Relaxed point defects in Mg4ZnSe5 (R3m)

Each is one defect in a periodic cell, named by the atoms that it adds and removes. Nearby atoms may have rearranged, and its site needn't be the most stable one. Unless it was free, the lattice is the bulk crystal's, which may come from another functional.

Pb in place of one Se atom (Mg28PbSe34Zn7, charge -2), loosely relaxed in r2SCAN+rVV10:
70
Lattice="-8.2926 -7.1816 0 2.0732 -10.7724 0 0 -2.3939 16.9885" pbc="T T T"
Mg -4.206 -14.337 0.105
Mg -6.21 -10.828 0.08
Mg -4.15 -7.188 0.086
Mg 0.046 -7.144 0.082
Se -6.231 -15.707 0.765
Se -4.015 -11.895 0.763
Se -0.116 -4.711 0.763
Se -0.004 -11.977 0.865
Se -6.2 -8.435 0.928
Se -2.037 -8.329 0.926
Se -4.205 -4.789 0.926
Mg -6.214 -15.756 3.422
Mg -3.981 -11.831 3.418
Mg -0.151 -4.714 3.415
Mg -0.004 -11.984 3.453
Mg -6.144 -8.611 3.515
Mg -1.902 -8.178 3.513
Mg -4.386 -4.754 3.516
Pb -6.193 -13.169 3.834
Se -3.931 -9.467 4.348
Se -2.009 -13.17 4.352
Se -0.038 -9.653 4.352
Se -6.253 -6.214 4.351
Se -2.236 -5.835 4.354
Se -0.042 -2.344 4.357
Zn -6.22 -13.158 6.363
Zn -4.148 -16.738 6.779
Zn -2.074 -13.194 6.791
Zn -4.156 -9.561 6.778
Zn -0.044 -9.555 6.795
Zn -2.069 -5.979 6.786
Zn 0.027 -2.362 6.799
Se -4.116 -14.385 7.541
Se -6.206 -10.717 7.539
Se -0.042 -7.197 7.535
Se -6.237 -17.923 7.562
Se -2.089 -10.8 7.567
Se -4.146 -7.175 7.571
Se -2.044 -3.576 7.565
Mg -6.2 -17.934 10.101
Mg -4.143 -14.365 10.061
Mg -2.083 -10.783 10.106
Mg -6.215 -10.742 10.062
Mg -4.139 -7.176 10.111
Mg -0.025 -7.207 10.058
Mg -2.062 -3.592 10.105
Se -6.221 -15.544 11.007
Se -2.073 -15.55 11.004
Se -4.162 -11.972 11.003
Se 0.019 -11.959 10.984
Se -6.21 -8.364 11.035
Se -2.082 -8.398 11.033
Se 0.017 -4.807 10.966
Mg -2.115 -15.533 13.549
Mg 0.046 -11.941 13.531
Mg 0.004 -4.839 13.515
Mg -6.217 -15.554 13.565
Mg -4.165 -11.962 13.559
Mg -6.207 -8.362 13.59
Mg -2.077 -8.401 13.587
Se -2.039 -13.12 14.373
Se -2.116 -5.977 14.376
Se 0.016 -2.446 14.375
Se -4.153 -16.747 14.478
Se -6.219 -13.17 14.46
Se -4.15 -9.583 14.492
Se 0.012 -9.572 14.462
Mg -1.99 -13.071 16.934
Mg -8.261 -9.693 16.937
Mg -2.191 -5.966 16.937

Pb in place of one Se atom (Mg28PbSe34Zn7), loosely relaxed in r2SCAN+rVV10:
70
Lattice="-8.2926 -7.1816 0 2.0732 -10.7724 0 0 -2.3939 16.9885" pbc="T T T"
Mg -6.246 -10.771 0.004
Mg -4.172 -7.161 0.05
Mg -0.056 -7.163 0.003
Se -6.219 -15.567 0.707
Se -4.14 -11.973 0.798
Se -0.11 -4.73 0.756
Se -0.012 -11.911 0.918
Se -6.236 -8.386 0.904
Se -2.105 -8.374 0.93
Se -4.188 -4.751 0.915
Mg -5.885 -15.467 3.202
Mg -4.069 -12.356 3.321
Mg -0.49 -4.631 3.266
Mg 0.092 -11.691 3.485
Mg -6.18 -8.487 3.462
Mg -2.167 -8.498 3.493
Mg -4.201 -4.764 3.492
Se -1.884 -13.131 4.318
Se -4.221 -9.9 4.304
Se 0.177 -9.228 4.309
Se -6.18 -6.082 4.33
Se -2.265 -6.103 4.348
Se -0.046 -2.332 4.321
Pb -6.647 -13.014 4.463
Zn -4.105 -16.768 6.79
Zn -2.013 -13.171 6.777
Zn -4.138 -9.64 6.771
Zn 0.069 -9.511 6.785
Zn -2.051 -6.022 6.799
Zn 0.04 -2.411 6.781
Zn -6.126 -13.179 6.96
Se -6.184 -17.956 7.516
Se -2.001 -10.769 7.479
Se -4.125 -7.248 7.512
Se -2.022 -3.621 7.516
Se -4.036 -14.401 7.591
Se -6.191 -10.73 7.64
Se -0.019 -7.201 7.659
Mg -6.199 -17.942 10.087
Mg -4.104 -14.37 10.143
Mg -2.048 -10.772 10.056
Mg -4.132 -7.205 10.082
Mg -2.033 -3.594 10.083
Mg -6.197 -10.751 10.178
Mg -0.021 -7.203 10.189
Se -6.198 -15.558 10.991
Se -2.021 -15.578 10.955
Se -4.107 -11.966 10.991
Se 0.021 -11.968 10.95
Se -6.208 -8.353 11.006
Se -2.094 -8.413 11.021
Se 0.02 -4.793 11.001
Mg -6.234 -15.555 13.548
Mg -2.064 -15.529 13.496
Mg 0.009 -11.953 13.51
Mg 0.001 -4.8 13.546
Mg -4.139 -11.956 13.553
Mg -6.214 -8.376 13.553
Mg -2.103 -8.384 13.573
Se -4.128 -16.739 14.356
Se -6.212 -13.162 14.429
Se -2.054 -13.149 14.411
Se -0.015 -9.573 14.425
Se -2.098 -5.969 14.398
Se -0.002 -2.404 14.392
Se -4.162 -9.577 14.48
Mg -4.144 -16.739 16.886
Mg -2.174 -5.9 16.937
Mg -0.003 -2.429 16.938
Mg -2.073 -13.129 16.965

Pb in place of one Se atom (Mg28PbSe34Zn7, charge +2), loosely relaxed in r2SCAN+rVV10:
70
Lattice="-8.2926 -7.1816 0 2.0732 -10.7724 0 0 -2.3939 16.9885" pbc="T T T"
Mg -2.053 -10.895 0.047
Mg -6.169 -10.776 0.028
Mg 0.073 -7.196 0.036
Mg -8.229 -7.188 0.051
Se -1.988 -8.471 0.873
Se -6.116 -8.355 0.868
Se -3.933 -4.751 0.945
Se -6.132 -15.558 0.958
Se 0.083 -12.136 0.955
Se -4.145 -12.046 0.962
Se 0.03 -4.785 0.966
Mg -1.652 -3.834 2.66
Mg -6.266 -8.379 3.388
Mg -2.23 -8.4 3.392
Mg -6.187 -15.172 3.504
Mg -4.367 -12.198 3.519
Mg -0.073 -11.593 3.472
Mg -4.434 -4.832 3.492
Se -2.017 -13.156 4.239
Se -2.231 -5.951 4.23
Se -0.142 -2.309 4.233
Se -4.263 -9.709 4.279
Se -0.009 -9.255 4.345
Se -4.345 -16.78 4.357
Pb 0.692 -5.208 4.937
Zn -1.947 -13.152 6.7
Zn -4.059 -9.635 6.701
Zn -2.169 -5.965 6.723
Zn -0.078 -2.358 6.733
Zn -4.113 -16.865 6.781
Zn 0.063 -9.58 6.77
Zn -5.944 -13.317 7.258
Se -6.181 -10.844 7.426
Se -1.993 -10.8 7.48
Se -4.111 -7.276 7.498
Se 0.081 -7.148 7.467
Se -2.033 -3.632 7.523
Se -6.194 -17.99 7.555
Se -3.914 -14.478 7.571
Mg -6.131 -10.808 10.085
Mg -1.991 -10.845 10.076
Mg -4.077 -7.242 10.101
Mg 0.085 -7.198 10.12
Mg -2.003 -3.621 10.132
Mg -6.169 -18.002 10.153
Mg -4.041 -14.41 10.179
Se -1.98 -8.442 10.888
Se 0.098 -4.805 10.932
Se -6.143 -15.591 10.974
Se -1.981 -15.629 10.963
Se -4.071 -12.004 10.979
Se 0.059 -12.018 11.017
Se -6.15 -8.431 10.962
Mg -2.033 -15.589 13.518
Mg -1.971 -8.47 13.458
Mg -6.151 -8.433 13.55
Mg 0.141 -4.787 13.501
Mg -6.144 -15.6 13.565
Mg -4.063 -12.002 13.579
Mg 0.063 -12.016 13.597
Se -1.973 -6.028 14.204
Se -4.063 -16.814 14.438
Se -4.048 -9.589 14.422
Se -6.138 -13.206 14.454
Se -2.006 -13.234 14.479
Se 0.078 -9.61 14.46
Se 0.069 -2.433 14.478
Mg -1.907 -6.056 16.664
Mg -4.058 -16.792 16.986
Mg -4.013 -9.587 16.976

Pb in place of one Se atom (Mg28PbSe34Zn7, charge +4), loosely relaxed in r2SCAN+rVV10:
70
Lattice="-8.2926 -7.1816 0 2.0732 -10.7724 0 0 -2.3939 16.9885" pbc="T T T"
Se -6.184 -15.607 0.832
Se -0.03 -11.99 0.831
Se -2.049 -8.36 0.833
Se -4.137 -4.81 0.818
Se -4.211 -11.944 0.935
Se -6.21 -8.502 0.911
Se 0.085 -4.765 0.923
Mg -6.219 -10.793 2.517
Mg -6.311 -15.475 3.37
Mg 0.125 -11.931 3.366
Mg -2.109 -8.52 3.371
Mg -4.149 -4.798 3.365
Mg -3.881 -12.166 3.642
Mg -6.202 -8.066 3.607
Mg -0.301 -4.945 3.626
Se -6.244 -13.032 4.185
Se -4.268 -9.678 4.167
Se 0.004 -9.577 4.24
Se 0.131 -2.462 4.161
Se -4.208 -16.514 4.313
Se -1.811 -13.249 4.306
Se -2.276 -6.184 4.322
Zn -4.17 -9.599 6.727
Zn 0.008 -9.569 6.69
Zn 0.034 -2.407 6.711
Zn -4.154 -16.722 6.776
Zn -2.034 -13.179 6.763
Zn -6.238 -13.133 6.756
Zn -2.121 -6.016 6.782
Se -6.223 -17.98 7.391
Se -4.145 -14.324 7.426
Se -2.066 -10.77 7.388
Se -0.002 -7.183 7.403
Se -2.03 -3.608 7.424
Se -6.218 -10.767 7.456
Se -4.19 -7.224 7.457
Mg -2.04 -10.78 9.945
Mg -6.261 -17.99 9.95
Mg -4.088 -14.388 9.985
Mg -6.212 -10.691 10.021
Mg -4.159 -7.189 10.026
Mg -0.062 -7.204 9.969
Mg -2.059 -3.551 9.978
Se -6.224 -15.55 10.766
Se -4.151 -11.975 10.806
Se 0.03 -4.797 10.819
Se -2.022 -15.56 10.908
Se -2.096 -8.414 10.912
Se -6.252 -8.325 10.939
Se -0.008 -11.965 11.001
Mg -6.231 -16.114 13.157
Mg -3.613 -11.673 13.183
Mg -0.481 -4.471 13.199
Mg -2.086 -15.574 13.444
Mg -2.086 -8.33 13.446
Mg -6.173 -8.348 13.467
Mg 0.023 -11.949 13.576
Se -4.161 -16.696 14.41
Se -2.08 -13.196 14.42
Se -8.218 -9.561 14.427
Se -4.152 -9.578 14.408
Se -0.011 -9.503 14.419
Se -2.047 -5.979 14.408
Pb -6.202 -13.209 16.211
Mg -4.144 -16.787 16.971
Mg -2.068 -13.131 16.979
Mg -4.12 -9.597 16.966
Mg 0.054 -9.618 16.979
Mg -2.079 -5.981 16.967
Mg -0.033 -2.44 16.981

Pb in place of one Se atom (Mg28PbSe34Zn7, charge -1, atomic moments summing to 0.4 μB), relaxed in r2SCAN+rVV10:
70
Lattice="-8.2926 -7.1816 0 2.0732 -10.7724 0 0 -2.3939 16.9885" pbc="T T T"
Mg -6.244 -10.784 0.026
Mg -0.016 -7.148 0.033
Mg -4.17 -7.172 0.056
Se -6.234 -15.611 0.771
Se -4.103 -11.933 0.784
Se -0.115 -4.718 0.768
Se -0.026 -11.943 0.888
Se -6.23 -8.399 0.914
Se -2.08 -8.349 0.914
Se -4.201 -4.768 0.91
Mg -6.057 -15.608 3.336
Mg -0.319 -4.645 3.345
Mg -4.016 -12.116 3.358
Mg 0.019 -11.835 3.468
Mg -6.16 -8.522 3.486
Mg -2.064 -8.36 3.493
Mg -4.264 -4.776 3.49
Pb -6.414 -13.061 4.204
Se -1.942 -13.175 4.336
Se -4.075 -9.696 4.314
Se 0.063 -9.465 4.32
Se -6.203 -6.129 4.344
Se -2.231 -5.99 4.338
Se -0.046 -2.306 4.327
Zn -6.167 -13.166 6.726
Zn -4.112 -16.761 6.792
Zn -2.044 -13.185 6.786
Zn -4.141 -9.599 6.77
Zn 0.021 -9.548 6.777
Zn -2.041 -6.01 6.78
Zn 0.041 -2.403 6.774
Se -6.198 -17.95 7.533
Se -2.042 -10.789 7.52
Se -4.118 -7.213 7.54
Se -2.028 -3.608 7.532
Se -4.068 -14.4 7.576
Se -6.192 -10.717 7.6
Se -0.022 -7.212 7.6
Mg -6.197 -17.941 10.089
Mg -4.12 -14.372 10.111
Mg -2.061 -10.782 10.078
Mg -6.202 -10.743 10.128
Mg -4.131 -7.194 10.095
Mg -0.02 -7.207 10.127
Mg -2.04 -3.595 10.088
Se -6.207 -15.555 10.999
Se -2.039 -15.567 10.975
Se -4.13 -11.971 10.994
Se 0.024 -11.967 10.965
Se -6.207 -8.354 11.023
Se -2.085 -8.41 11.025
Se 0.024 -4.799 10.985
Mg -2.088 -15.535 13.517
Mg 0.024 -11.949 13.52
Mg -0.002 -4.807 13.532
Mg -6.228 -15.552 13.553
Mg -4.152 -11.958 13.55
Mg -6.215 -8.367 13.572
Mg -2.092 -8.392 13.576
Se -4.143 -16.74 14.417
Se -6.219 -13.162 14.437
Se -2.052 -13.139 14.39
Se -0.003 -9.572 14.441
Se -2.105 -5.974 14.386
Se 0.003 -2.416 14.401
Se -4.16 -9.58 14.479
Mg -2.052 -13.102 16.945
Mg -2.183 -5.933 16.934
Mg -4.181 -16.735 16.979
Mg -0.004 -2.446 16.957

Pb in place of one Se atom (Mg28PbSe34Zn7, charge +1, atomic moments summing to 0.5 μB), loosely relaxed in r2SCAN+rVV10:
70
Lattice="-8.2926 -7.1816 0 2.0732 -10.7724 0 0 -2.3939 16.9885" pbc="T T T"
Mg -6.249 -10.755 0.004
Mg -0.064 -7.168 0
Se -6.227 -15.536 0.792
Se -0.084 -4.746 0.826
Se -4.19 -11.997 0.894
Se -0.021 -11.922 0.904
Se -6.237 -8.361 0.881
Se -2.12 -8.385 0.899
Se -4.169 -4.748 0.891
Mg -5.987 -15.591 3.29
Mg -0.705 -4.506 3.264
Mg -4.047 -12.233 3.425
Mg 0.045 -11.697 3.45
Mg -6.194 -8.453 3.421
Mg -2.196 -8.465 3.439
Mg -4.261 -4.766 3.446
Se -1.9 -13.153 4.327
Se -4.228 -9.823 4.314
Se 0.096 -9.255 4.32
Se -2.34 -6.098 4.346
Se -0.059 -2.284 4.32
Se -6.201 -6.074 4.364
Pb -6.843 -12.966 4.505
Zn -4.093 -16.815 6.821
Zn -1.952 -13.157 6.782
Zn -4.092 -9.624 6.768
Zn 0.077 -9.539 6.787
Zn -2.084 -5.993 6.785
Zn 0.025 -2.402 6.778
Zn -5.994 -13.227 7.057
Se -6.182 -17.967 7.534
Se -6.169 -10.782 7.546
Se -1.984 -10.771 7.492
Se -4.104 -7.259 7.538
Se 0.053 -7.158 7.531
Se -1.998 -3.626 7.535
Se -3.966 -14.43 7.59
Mg -6.205 -17.957 10.115
Mg -6.191 -10.773 10.131
Mg -2.038 -10.777 10.079
Mg -4.122 -7.21 10.113
Mg 0.018 -7.179 10.126
Mg -2.035 -3.596 10.116
Mg -4.089 -14.377 10.169
Se -6.195 -15.559 10.968
Se -2.019 -15.588 10.973
Se -4.109 -11.967 10.974
Se 0.017 -11.977 10.976
Se -6.204 -8.381 10.974
Se -2.045 -8.396 10.97
Se 0.035 -4.792 10.98
Mg -6.237 -15.554 13.537
Mg -2.069 -15.544 13.521
Mg -4.144 -11.957 13.546
Mg -0.009 -11.965 13.541
Mg -6.219 -8.382 13.532
Mg -2.075 -8.379 13.534
Mg 0.015 -4.789 13.539
Se -4.143 -16.749 14.367
Se -6.21 -13.166 14.435
Se -2.079 -13.165 14.433
Se -4.146 -9.564 14.43
Se -0.009 -9.574 14.431
Se -2.077 -5.973 14.385
Se -0.003 -2.395 14.404
Mg -4.15 -16.743 16.9
Mg 2.056 -13.166 16.948
Mg -2.135 -5.915 16.915
Mg -2.118 -13.164 16.985
Mg -4.169 -9.546 16.984

Pb in place of one Se atom (Mg28PbSe34Zn7, charge +3, atomic moments summing to 0.3 μB), loosely relaxed in r2SCAN+rVV10:
70
Lattice="-8.2926 -7.1816 0 2.0732 -10.7724 0 0 -2.3939 16.9885" pbc="T T T"
Se -6.193 -15.589 0.821
Se -0.021 -11.988 0.813
Se -2.062 -8.361 0.818
Se -4.152 -4.806 0.815
Se -4.176 -11.951 0.942
Se -6.219 -8.47 0.911
Se 0.033 -4.782 0.959
Mg -6.223 -10.8 2.405
Mg -6.305 -15.475 3.36
Mg 0.128 -11.936 3.351
Mg -2.109 -8.512 3.359
Mg -4.148 -4.793 3.363
Mg -3.87 -12.157 3.595
Mg -6.2 -8.072 3.571
Mg -0.301 -4.943 3.604
Se -6.235 -13.03 4.165
Se -4.263 -9.675 4.165
Se 0.005 -9.578 4.241
Se 0.131 -2.459 4.163
Se -4.206 -16.523 4.316
Se -1.81 -13.243 4.319
Se -2.274 -6.18 4.331
Zn -6.231 -13.134 6.724
Zn -4.17 -9.598 6.722
Zn 0.004 -9.578 6.698
Zn 0.032 -2.403 6.713
Zn -4.153 -16.722 6.778
Zn -2.024 -13.171 6.778
Zn -2.119 -6.011 6.789
Se -6.219 -17.974 7.411
Se -4.141 -14.321 7.424
Se -2.072 -10.766 7.418
Se 0.007 -7.183 7.398
Se -6.218 -10.773 7.45
Se -4.187 -7.222 7.469
Se -2.026 -3.61 7.456
Mg -6.238 -17.99 9.989
Mg -4.103 -14.369 9.989
Mg -2.05 -10.763 9.998
Mg -6.211 -10.722 10.02
Mg -4.155 -7.191 10.046
Mg -0.03 -7.196 9.971
Mg -2.063 -3.569 10.032
Se -6.213 -15.554 10.787
Se -4.148 -11.97 10.834
Se 0.03 -4.801 10.841
Se -2.047 -15.562 10.913
Se -6.237 -8.354 10.94
Se -2.074 -8.387 10.915
Se -0.003 -11.963 10.958
Mg -6.206 -15.693 13.271
Mg -4.037 -11.899 13.321
Mg -0.118 -4.705 13.322
Mg -2.017 -15.55 13.465
Mg 0.015 -11.947 13.521
Mg -2.09 -8.412 13.463
Mg -6.228 -8.315 13.482
Se -4.152 -16.653 14.387
Se -2.112 -13.153 14.391
Se -4.203 -9.607 14.383
Se 0.05 -9.498 14.399
Se -2 -6.02 14.391
Se 0.045 -2.422 14.4
Pb -6.222 -13.216 16.114
Mg -4.147 -16.769 16.944
Mg -2.066 -13.136 16.946
Mg -4.136 -9.59 16.936
Mg -2.084 -5.992 16.949
Mg 0.037 -9.602 16.957
Mg -0.028 -2.421 16.95
